Relaxed point defects in MgCdO2 (Pna21)

Each is one defect in a periodic cell, named by the atoms that it adds and removes. Nearby atoms may have rearranged, and its site needn't be the most stable one. Unless it was free, the lattice is the bulk crystal's, which may come from another functional.

One O vacancy (Cd40Mg40O79, charge +2), relaxed in r2SCAN:
159
Lattice="0 13.805 0 5.9151 6.9025 -10.8536 -11.8302 6.9025 -5.4268" pbc="T T T"
O -2.609 16.528 -14.33
O -5.512 21.435 -14.332
O -2.594 23.446 -14.305
O -2.369 12.799 -14.09
O -5.3 18.283 -14.105
O -2.359 19.696 -14.058
O -5.31 25.157 -14.094
Cd -0.473 16.438 -13.585
Mg -6.358 19.878 -13.569
Cd -3.443 21.559 -13.584
Cd -6.421 23.257 -13.605
Cd -0.519 23.313 -13.574
Mg -3.421 11.223 -13.542
Mg -0.451 12.917 -13.546
Mg -3.414 18.133 -13.545
Mg -0.467 19.839 -13.543
Mg -6.57 12.595 -13.426
Cd -3.106 14.68 -13.434
Cd -6.598 16.735 -13.449
O -3.327 11.105 -11.592
O 2.578 11.096 -11.576
O -6.274 13.103 -11.624
O -0.393 13.09 -11.595
O -3.326 17.962 -11.596
O 2.566 17.966 -11.588
O -6.256 19.971 -11.616
O -0.37 19.971 -11.589
O -6.492 16.249 -11.359
O -0.619 16.238 -11.367
O -3.555 21.712 -11.357
O 2.348 21.715 -11.351
O -6.488 23.182 -11.382
O -0.606 9.366 -11.343
O -3.546 14.795 -11.326
O 2.34 14.801 -11.34
Mg 3.419 9.481 -10.877
Cd 0.498 11.215 -10.855
Cd 3.471 12.971 -10.86
Cd 0.487 18.088 -10.855
Cd -8.333 19.823 -10.913
Cd -2.447 19.861 -10.874
Cd 3.436 19.856 -10.922
Mg -8.379 23.322 -10.86
Mg -2.504 9.487 -10.841
Cd -5.375 11.203 -10.819
Cd -2.416 12.92 -10.768
Cd -8.37 12.978 -10.817
Mg -5.441 14.675 -10.818
Mg 0.449 14.676 -10.812
Mg -8.41 16.364 -10.82
Mg -2.485 16.397 -10.786
Mg 3.403 16.372 -10.831
Cd -5.362 18.136 -10.806
Mg -5.448 21.586 -10.845
Mg 0.446 21.583 -10.847
O 0.343 7.633 -8.894
O -2.618 9.637 -8.891
O 3.319 9.612 -8.913
O -8.445 9.695 -8.911
O -5.544 14.541 -8.881
O -8.487 16.514 -8.884
O 3.325 16.524 -8.865
O -5.564 21.44 -8.893
O 0.369 14.539 -8.847
O -2.569 16.522 -8.842
O 3.507 5.908 -8.682
O -8.233 19.656 -8.676
O -5.302 11.384 -8.62
O 0.566 11.368 -8.613
O -8.255 12.833 -8.621
O -2.345 12.818 -8.558
O 3.565 12.798 -8.611
O -5.3 18.24 -8.608
O 0.554 18.236 -8.618
O -2.378 19.711 -8.646
Cd -9.174 21.568 -8.284
Cd -3.481 7.754 -8.153
Cd 2.39 7.753 -8.153
Cd -0.549 9.504 -8.161
Mg 2.455 11.233 -8.154
Mg 2.445 18.117 -8.153
Cd -6.382 9.524 -8.13
Mg -3.411 11.229 -8.095
Mg -9.309 11.254 -8.123
Mg -6.366 12.953 -8.099
Cd -9.398 14.664 -8.132
Cd -3.487 14.663 -8.119
Cd 2.432 14.653 -8.097
Cd -6.43 16.402 -8.118
Cd -0.516 16.381 -8.053
Mg -9.32 18.108 -8.135
Mg -3.402 18.128 -8.102
Mg -6.349 19.826 -8.119
Mg -0.487 19.84 -8.133
Mg -0.449 12.958 -8.04
Mg -11.336 7.818 -6.262
O 2.631 4.211 -6.205
O -6.279 6.178 -6.17
O -0.369 6.187 -6.181
O 2.625 11.044 -6.211
O -9.231 11.084 -6.176
O -3.319 11.075 -6.152
O -6.277 13.09 -6.154
O -9.231 17.977 -6.182
O -3.307 17.99 -6.156
O -0.325 13.105 -6.067
O -9.435 7.903 -6.004
O -3.561 7.902 -5.924
O 2.364 7.901 -5.938
O -6.508 9.359 -5.911
O -0.601 9.354 -5.931
O -9.462 14.809 -5.914
O -3.555 14.805 -5.897
O -6.505 16.263 -5.901
O 2.37 14.809 -5.828
O -0.572 16.249 -5.786
Cd 0.551 4.341 -5.472
Cd -11.307 11.209 -5.489
Cd 0.544 11.171 -5.461
Cd -11.301 18.068 -5.475
Cd -8.355 19.852 -5.478
Cd -2.439 6.065 -5.428
Mg -5.454 7.774 -5.406
Mg 0.459 7.781 -5.418
Mg -8.409 9.483 -5.436
Mg -2.498 9.474 -5.404
Cd -5.394 11.216 -5.441
Cd -8.349 12.959 -5.434
Cd -2.446 12.95 -5.444
Mg -11.359 14.673 -5.427
Mg -5.453 14.682 -5.387
Mg -8.402 16.386 -5.401
Mg -2.511 16.388 -5.394
Cd -5.385 18.111 -5.437
Mg 0.487 14.678 -5.236
O -5.581 7.631 -3.45
O 0.374 7.648 -3.466
O -2.605 9.614 -3.45
O -5.563 14.536 -3.439
O -2.654 16.534 -3.445
O -5.328 4.452 -3.206
O 0.636 4.516 -3.235
O -2.36 5.9 -3.197
O 0.617 11.328 -3.228
O -5.318 11.37 -3.212
O -2.373 12.792 -3.207
O 0.415 14.577 -3.169
Cd -0.585 2.765 -2.85
Mg -3.446 4.342 -2.678
Mg -0.463 6.067 -2.703
Cd -3.494 7.744 -2.717
Cd -0.534 9.496 -2.728
Mg -3.431 11.211 -2.693
Mg -0.488 12.852 -2.731
Cd -3.493 14.639 -2.73
O -0.388 13.029 -0.751
O -0.373 6.178 -0.747
O -0.604 2.467 -0.559
O -0.613 9.34 -0.492

One O vacancy (Cd40Mg40O79), relaxed in r2SCAN:
159
Lattice="0 13.805 0 5.9151 6.9025 -10.8536 -11.8302 6.9025 -5.4268" pbc="T T T"
O -2.62 16.485 -14.308
O -5.542 21.409 -14.321
O -2.601 23.457 -14.318
O -2.372 19.695 -14.068
O -5.325 25.171 -14.081
O -2.44 12.903 -14.039
O -5.344 18.193 -14.043
Cd -3.809 14.685 -13.669
Cd -6.259 16.136 -13.669
Mg -3.422 11.257 -13.556
Mg -0.511 12.966 -13.556
Cd -0.56 16.385 -13.587
Mg -3.433 18.102 -13.56
Mg -6.372 19.8 -13.558
Mg -0.471 19.829 -13.56
Cd -3.465 21.562 -13.593
Cd -6.422 23.281 -13.596
Cd -0.523 23.314 -13.589
Mg -6.424 12.844 -13.491
O -3.322 11.083 -11.607
O 2.593 11.076 -11.602
O -6.287 13.063 -11.581
O -0.364 13.079 -11.604
O -3.32 17.985 -11.605
O 2.592 17.982 -11.602
O -6.276 19.978 -11.608
O -0.363 19.986 -11.606
O -0.593 9.357 -11.357
O -3.569 14.807 -11.39
O 2.363 14.806 -11.358
O -6.515 16.232 -11.391
O -0.595 16.251 -11.351
O -3.551 21.714 -11.361
O 2.366 21.719 -11.352
O -6.506 23.157 -11.367
Cd 0.515 11.212 -10.873
Cd -2.453 12.985 -10.906
Cd 3.474 12.956 -10.878
Mg -8.397 16.381 -10.859
Mg -2.502 16.373 -10.865
Cd -5.414 18.074 -10.916
Cd 0.505 18.102 -10.885
Cd -8.35 19.855 -10.893
Cd -2.445 19.856 -10.883
Cd 3.454 19.859 -10.888
Mg -8.405 23.297 -10.858
Mg -2.49 9.487 -10.847
Mg 3.434 9.489 -10.836
Cd -5.382 11.185 -10.847
Cd -8.373 12.96 -10.845
Mg -5.451 14.676 -10.837
Mg 0.465 14.674 -10.842
Mg 3.42 16.382 -10.843
Mg -5.449 21.573 -10.85
Mg 0.464 21.583 -10.844
O 0.385 7.635 -8.888
O -8.499 9.644 -8.906
O -2.584 9.627 -8.891
O 3.446 9.605 -8.874
O -5.545 14.528 -8.884
O 0.376 14.53 -8.886
O -8.502 16.529 -8.898
O -2.591 16.521 -8.903
O 3.332 16.531 -8.888
O -5.55 21.439 -8.894
O 3.563 5.915 -8.653
O -2.34 12.796 -8.66
O -5.318 18.256 -8.668
O -8.27 19.701 -8.661
O 0.64 11.339 -8.64
O -5.312 11.355 -8.627
O -8.278 12.804 -8.623
O 3.56 12.808 -8.648
O 0.598 18.256 -8.649
O -2.355 19.709 -8.649
Cd -3.473 7.751 -8.168
Cd 2.455 7.783 -8.156
Cd -6.432 9.504 -8.154
Cd -0.51 9.51 -8.159
Cd -3.461 14.64 -8.171
Cd 2.447 14.649 -8.157
Cd -9.389 14.664 -8.157
Cd -6.424 16.41 -8.167
Cd -0.52 16.403 -8.168
Mg -3.421 18.126 -8.155
Cd -9.362 21.559 -8.214
Mg -9.342 11.223 -8.122
Mg -3.407 11.23 -8.132
Mg 2.553 11.197 -8.135
Mg -6.376 12.934 -8.121
Mg -0.442 12.92 -8.135
Mg -9.328 18.128 -8.135
Mg 2.493 18.13 -8.142
Mg -6.374 19.831 -8.145
Mg -0.457 19.84 -8.139
O 2.599 4.19 -6.19
O -0.368 6.178 -6.183
O -9.251 11.074 -6.169
O -3.321 11.086 -6.175
O 2.594 11.076 -6.178
O -6.286 13.073 -6.168
O -0.362 13.073 -6.175
O -9.227 17.998 -6.177
O -3.331 17.986 -6.196
O -6.287 19.982 -6.187
O -9.453 7.908 -5.973
O -3.555 7.904 -5.935
O 2.356 7.901 -5.927
O -6.513 9.355 -5.927
O -0.596 9.357 -5.926
O -9.468 14.811 -5.925
O -3.556 14.798 -5.935
O 2.36 14.811 -5.92
O -6.51 16.258 -5.931
O -0.602 16.255 -5.926
Mg -11.338 7.815 -5.592
Cd 0.521 4.302 -5.467
Cd -2.444 6.05 -5.455
Cd -11.301 18.086 -5.462
Mg -5.453 7.774 -5.423
Mg 0.459 7.774 -5.418
Mg -8.407 9.483 -5.406
Mg -2.496 9.483 -5.42
Cd -11.318 11.206 -5.408
Cd -5.395 11.201 -5.438
Cd 0.528 11.202 -5.443
Cd -8.362 12.951 -5.447
Cd -2.435 12.956 -5.44
Mg -11.366 14.664 -5.421
Mg -5.455 14.675 -5.422
Mg 0.459 14.675 -5.412
Mg -8.406 16.392 -5.418
Mg -2.508 16.387 -5.434
Cd -5.399 18.111 -5.449
Cd -8.347 19.871 -5.419
O -5.55 7.629 -3.472
O 0.366 7.629 -3.464
O -2.595 9.625 -3.465
O -5.56 14.532 -3.464
O -2.623 16.538 -3.479
O 0.361 14.536 -3.446
O -5.353 4.476 -3.214
O 0.6 4.459 -3.235
O -2.366 5.898 -3.22
O -5.331 11.339 -3.206
O 0.596 11.355 -3.2
O -2.365 12.805 -3.2
Cd -0.54 2.63 -2.782
Mg -3.447 4.332 -2.704
Mg -0.466 6.029 -2.709
Cd -3.486 7.749 -2.738
Cd -0.522 9.5 -2.739
Mg -3.431 11.219 -2.704
Mg -0.467 12.93 -2.696
Cd -3.485 14.659 -2.735
O -0.364 6.165 -0.755
O -0.36 13.084 -0.719
O -0.596 2.457 -0.542
O -0.595 9.347 -0.501

One O vacancy (Cd40Mg40O79, charge +1, atomic moments summing to 0.5 μB), relaxed in r2SCAN:
159
Lattice="0 13.805 0 5.9151 6.9025 -10.8536 -11.8302 6.9025 -5.4268" pbc="T T T"
O -2.628 16.495 -14.305
O -5.527 21.41 -14.303
O -2.6 23.461 -14.289
O -5.323 18.215 -14.054
O -5.313 25.171 -14.064
O -2.432 12.888 -14.031
O -2.37 19.694 -14.043
Cd -3.609 14.696 -13.554
Cd -6.32 16.308 -13.573
Cd -0.544 16.392 -13.555
Cd -3.452 21.565 -13.57
Cd -6.414 23.271 -13.587
Cd -0.521 23.313 -13.562
Mg -3.418 11.252 -13.522
Mg -0.505 12.965 -13.521
Mg -3.422 18.115 -13.533
Mg -6.363 19.817 -13.544
Mg -0.471 19.827 -13.53
Mg -6.472 12.758 -13.449
O -3.317 11.098 -11.573
O 2.586 11.083 -11.563
O -6.275 13.078 -11.574
O -0.371 13.085 -11.568
O -3.315 17.966 -11.581
O 2.58 17.971 -11.571
O -6.252 19.969 -11.594
O -0.363 19.978 -11.576
O -6.492 16.233 -11.354
O -6.49 23.164 -11.361
O -0.593 9.362 -11.329
O -3.554 14.799 -11.329
O 2.356 14.8 -11.326
O -0.598 16.242 -11.326
O -3.547 21.712 -11.34
O 2.365 21.714 -11.327
Cd -8.329 19.828 -10.897
Cd -2.444 19.854 -10.861
Cd 3.447 19.855 -10.878
Mg -2.491 9.487 -10.825
Mg 3.439 9.482 -10.837
Cd -5.376 11.187 -10.814
Cd 0.509 11.214 -10.832
Cd -8.371 12.967 -10.813
Cd -2.429 12.959 -10.812
Cd 3.474 12.962 -10.845
Mg -5.441 14.669 -10.792
Mg 0.465 14.674 -10.794
Mg -8.39 16.368 -10.825
Mg -2.485 16.38 -10.8
Mg 3.414 16.375 -10.813
Cd -5.384 18.094 -10.845
Cd 0.497 18.095 -10.846
Mg -5.442 21.576 -10.831
Mg 0.461 21.583 -10.827
Mg -8.382 23.314 -10.845
O 0.376 7.633 -8.872
O -2.595 9.627 -8.872
O 3.445 9.601 -8.87
O -8.452 9.685 -8.896
O -8.484 16.514 -8.873
O 3.33 16.52 -8.851
O -5.555 21.436 -8.875
O -5.53 14.534 -8.848
O 0.383 14.533 -8.832
O -2.561 16.517 -8.843
O -8.234 19.656 -8.663
O 3.549 5.918 -8.643
O 0.633 11.346 -8.59
O -5.295 11.375 -8.604
O -8.259 12.824 -8.601
O -2.319 12.802 -8.577
O 3.563 12.814 -8.606
O -5.296 18.241 -8.623
O 0.586 18.241 -8.605
O -2.36 19.709 -8.631
Cd -9.198 21.56 -8.27
Cd -3.472 7.749 -8.142
Cd 2.434 7.78 -8.141
Cd -6.386 9.519 -8.122
Cd -0.523 9.506 -8.146
Mg -9.319 11.244 -8.106
Mg -3.399 11.227 -8.094
Mg 2.547 11.199 -8.124
Mg -6.364 12.943 -8.082
Cd -3.455 14.646 -8.122
Cd -9.392 14.663 -8.121
Cd 2.446 14.651 -8.083
Cd -6.419 16.407 -8.115
Cd -0.504 16.389 -8.068
Mg -9.321 18.109 -8.12
Mg -3.402 18.124 -8.109
Mg 2.485 18.127 -8.129
Mg -6.348 19.819 -8.113
Mg -0.466 19.839 -8.121
Mg -0.421 12.933 -8.045
O 2.618 4.198 -6.18
O -6.284 6.173 -6.159
O -0.371 6.184 -6.167
Mg -11.338 7.811 -6.173
O -9.245 11.077 -6.156
O 2.618 11.053 -6.172
O -9.226 17.991 -6.162
O -3.322 17.987 -6.157
O -3.325 11.071 -6.145
O -6.283 13.07 -6.131
O -0.332 13.094 -6.068
O -9.431 7.901 -6.006
O -3.558 7.899 -5.911
O 2.364 7.901 -5.916
O -0.602 9.347 -5.915
O -6.514 9.353 -5.903
O -9.463 14.812 -5.896
O -3.557 14.796 -5.896
O -6.506 16.259 -5.887
O 2.366 14.806 -5.819
O -0.586 16.245 -5.799
Cd 0.541 4.327 -5.468
Cd -2.441 6.055 -5.421
Mg -5.454 7.772 -5.396
Mg 0.463 7.775 -5.402
Mg -8.413 9.477 -5.41
Mg -2.497 9.473 -5.391
Cd -11.313 11.2 -5.429
Cd -5.396 11.197 -5.406
Cd 0.545 11.168 -5.446
Cd -2.447 12.945 -5.434
Cd -8.362 12.952 -5.42
Mg -11.361 14.663 -5.4
Mg -5.456 14.673 -5.382
Mg -8.404 16.392 -5.387
Mg -2.521 16.385 -5.396
Cd -11.295 18.072 -5.444
Cd -5.392 18.113 -5.413
Cd -8.351 19.863 -5.418
Mg 0.478 14.674 -5.245
O -5.561 7.632 -3.444
O 0.373 7.64 -3.448
O -2.599 9.616 -3.436
O -5.564 14.53 -3.427
O -2.674 16.54 -3.448
O -5.362 4.481 -3.181
O 0.629 4.507 -3.232
O -2.366 5.896 -3.187
O -5.338 11.335 -3.176
O 0.611 11.326 -3.21
O -2.382 12.791 -3.198
O 0.4 14.568 -3.191
Cd -0.595 2.753 -2.84
Mg -3.467 4.345 -2.664
Mg -0.465 6.054 -2.688
Cd -3.493 7.745 -2.705
Cd -0.531 9.492 -2.709
Mg -3.439 11.207 -2.675
Mg -0.494 12.852 -2.717
Cd -3.491 14.642 -2.707
O -0.366 6.168 -0.733
O -0.389 13.022 -0.744
O -0.604 2.47 -0.577
O -0.601 9.339 -0.472

One O vacancy (Cd16Mg16O31, charge +2), relaxed in HSE06:
63
Lattice="-5.9151 -6.9025 5.4268 5.9151 -6.9025 5.4268 -5.9151 6.9025 5.4268" pbc="T T T"
O 0.586 -2.427 2.205
O -2.395 -0.975 2.205
Mg -0.653 -1.183 2.914
O -3.311 -2.706 4.678
O -0.357 -0.692 4.735
O -3.52 -5.912 4.845
O 2.357 -5.916 4.94
O -0.596 -4.432 4.905
O -3.565 0.995 4.885
Mg 0.447 -6.027 5.427
Mg -2.501 -4.328 5.412
Mg 3.434 -4.343 5.424
Cd -5.39 -2.615 5.381
Cd 0.54 -2.629 5.414
Cd -2.493 -0.828 5.436
Mg -5.461 0.867 5.409
Mg -2.54 2.562 5.449
Cd -5.378 4.271 5.401
O 0.319 -6.156 7.379
O -2.625 -4.208 7.382
O 3.344 -4.199 7.392
O -5.537 0.73 7.364
O -2.664 2.717 7.386
O 0.594 -9.334 7.628
O -2.388 -7.894 7.626
O -5.319 -2.466 7.614
O 0.59 -2.455 7.608
O -8.242 -1.045 7.634
O -2.383 -1.001 7.63
Mg -0.459 -7.769 8.139
Cd 2.378 -6.048 8.104
Cd -0.505 -4.275 8.106
Mg -3.425 -2.586 8.141
Mg -0.505 -0.937 8.135
Mg -6.346 -0.85 8.137
Cd -6.391 2.566 8.121
Mg -3.443 -9.477 8.159
Mg 2.469 -9.481 8.158
Cd -3.49 0.836 8.154
Cd -3.152 -6.031 8.307
Cd -6.605 -3.989 8.33
O -3.324 -9.638 10.105
O -0.376 -7.642 10.089
O -9.225 -2.733 10.085
O -3.324 -2.726 10.088
O -0.383 -0.785 10.105
O -6.285 -0.737 10.09
O -0.596 -11.344 10.292
O -0.603 -4.452 10.316
O -3.555 -5.918 10.435
O -6.499 -4.457 10.434
Cd -8.36 -0.854 10.806
Cd -2.446 -0.851 10.825
Cd -2.404 -7.821 10.859
Mg -2.476 -4.285 10.881
Cd -5.35 -2.547 10.858
Mg -5.448 -6.032 11.019
O -2.541 -4.127 12.821
O -5.516 -6.132 13.072
Cd -3.3 -6.046 13.446
Cd -6.532 -4.176 13.46
Mg -3.449 -9.483 13.565
Mg -5.419 -5.998 15.47

One O vacancy (Cd16Mg16O31, charge +1, atomic moments summing to 0.5 μB), relaxed in HSE06:
63
Lattice="-5.9151 -6.9025 5.4268 5.9151 -6.9025 5.4268 -5.9151 6.9025 5.4268" pbc="T T T"
O 0.581 -2.417 2.219
O -2.364 -0.964 2.233
Mg -0.565 -1.037 2.887
O -3.334 -2.715 4.676
O -3.521 -5.905 4.838
O -0.358 -0.721 4.778
O 2.37 -5.905 4.937
O -0.601 -4.436 4.905
O -3.562 1.003 4.908
Mg 0.455 -6.025 5.422
Mg -2.504 -4.325 5.425
Mg 3.45 -4.334 5.447
Cd -5.406 -2.61 5.419
Cd 0.545 -2.644 5.435
Cd -2.492 -0.84 5.42
Mg -5.457 0.865 5.438
Mg -2.517 2.584 5.421
Cd -5.371 4.276 5.41
O 0.359 -6.147 7.377
O -2.622 -4.216 7.394
O 3.439 -4.212 7.42
O -5.54 0.718 7.397
O -2.657 2.743 7.372
O 0.582 -9.296 7.598
O -5.33 -2.501 7.644
O 0.622 -2.499 7.641
O -8.252 -1.028 7.586
O -2.373 -1.004 7.625
O -2.432 -7.821 7.674
Mg -0.487 -7.726 8.142
Cd 2.407 -6.023 8.116
Cd -0.549 -4.314 8.132
Mg -3.426 -2.589 8.142
Mg -0.485 -0.961 8.133
Mg -6.369 -0.894 8.143
Cd -3.472 0.85 8.142
Cd -6.41 2.585 8.115
Mg -3.441 -9.455 8.165
Mg 2.466 -9.46 8.151
Cd -3.587 -6.005 8.18
Cd -6.355 -4.366 8.192
O -3.32 -9.643 10.114
O -0.356 -7.64 10.095
O -9.224 -2.7 10.101
O -3.32 -2.706 10.094
O -0.39 -0.789 10.103
O -6.302 -0.722 10.097
O -0.596 -11.334 10.266
O -3.574 -5.906 10.426
O -6.495 -4.468 10.434
O -0.594 -4.45 10.352
Cd -2.422 -7.769 10.791
Cd -5.386 -2.572 10.801
Mg -2.488 -4.295 10.857
Cd -8.36 -0.833 10.859
Cd -2.445 -0.846 10.852
Mg -5.452 -6.036 11.023
O -2.561 -4.121 12.807
O -5.523 -6.14 13.075
Cd -3.306 -6.049 13.442
Cd -6.511 -4.164 13.444
Mg -3.377 -9.504 13.569
Mg -5.426 -6 15.515

One O vacancy (Cd16Mg16O31), relaxed in HSE06:
63
Lattice="-5.9151 -6.9025 5.4268 5.9151 -6.9025 5.4268 -5.9151 6.9025 5.4268" pbc="T T T"
O 0.585 -2.443 2.203
O -2.358 -0.981 2.21
Mg -0.512 -0.964 2.801
O -3.334 -2.709 4.673
O -0.371 -0.752 4.718
O -3.531 -5.895 4.878
O 2.375 -5.892 4.922
O -0.59 -4.434 4.914
O -3.551 0.999 4.93
Mg -5.419 -5.988 5.251
Mg 0.467 -6.025 5.43
Mg -2.492 -4.311 5.438
Cd -5.401 -2.589 5.441
Cd -2.457 -0.848 5.436
Mg -5.453 0.867 5.441
Mg -2.487 2.591 5.415
Cd -5.374 4.285 5.395
Mg 3.441 -4.315 5.452
Cd 0.542 -2.621 5.452
O 0.388 -6.155 7.389
O -2.601 -4.207 7.397
O 3.432 -4.201 7.418
O -5.538 0.719 7.402
O -2.604 2.75 7.378
O 0.569 -9.327 7.597
O -8.273 -0.993 7.59
O -2.429 -7.809 7.671
O -5.339 -2.497 7.654
O 0.619 -2.483 7.673
O -2.359 -1.001 7.657
Cd -3.78 -6.017 8.05
Cd -6.273 -4.543 8.047
Mg 2.467 -9.469 8.137
Mg -0.49 -7.738 8.139
Cd 2.447 -6.024 8.131
Cd -0.557 -4.323 8.131
Mg -6.382 -0.897 8.146
Cd -3.466 0.868 8.12
Cd -6.44 2.586 8.114
Mg -3.425 -9.452 8.158
Mg -3.43 -2.599 8.15
Mg -0.45 -0.891 8.161
O -3.321 -9.627 10.115
O -0.355 -7.636 10.097
O -9.223 -2.693 10.11
O -3.32 -2.702 10.109
O -6.292 -0.72 10.105
O -0.357 -0.724 10.141
O -0.586 -11.338 10.311
O -3.565 -5.898 10.335
O -6.51 -4.461 10.333
O -0.59 -4.445 10.362
Cd -2.442 -7.723 10.78
Mg -2.502 -4.318 10.843
Cd -5.413 -2.616 10.782
Cd -2.45 -0.842 10.831
Mg -5.455 -6.031 10.877
Cd -8.346 -0.83 10.871
O -5.551 -6.168 12.849
O -2.591 -4.161 12.807
Cd -3.445 -6.057 13.498
Cd -6.443 -4.266 13.505
Mg -3.361 -9.497 13.574
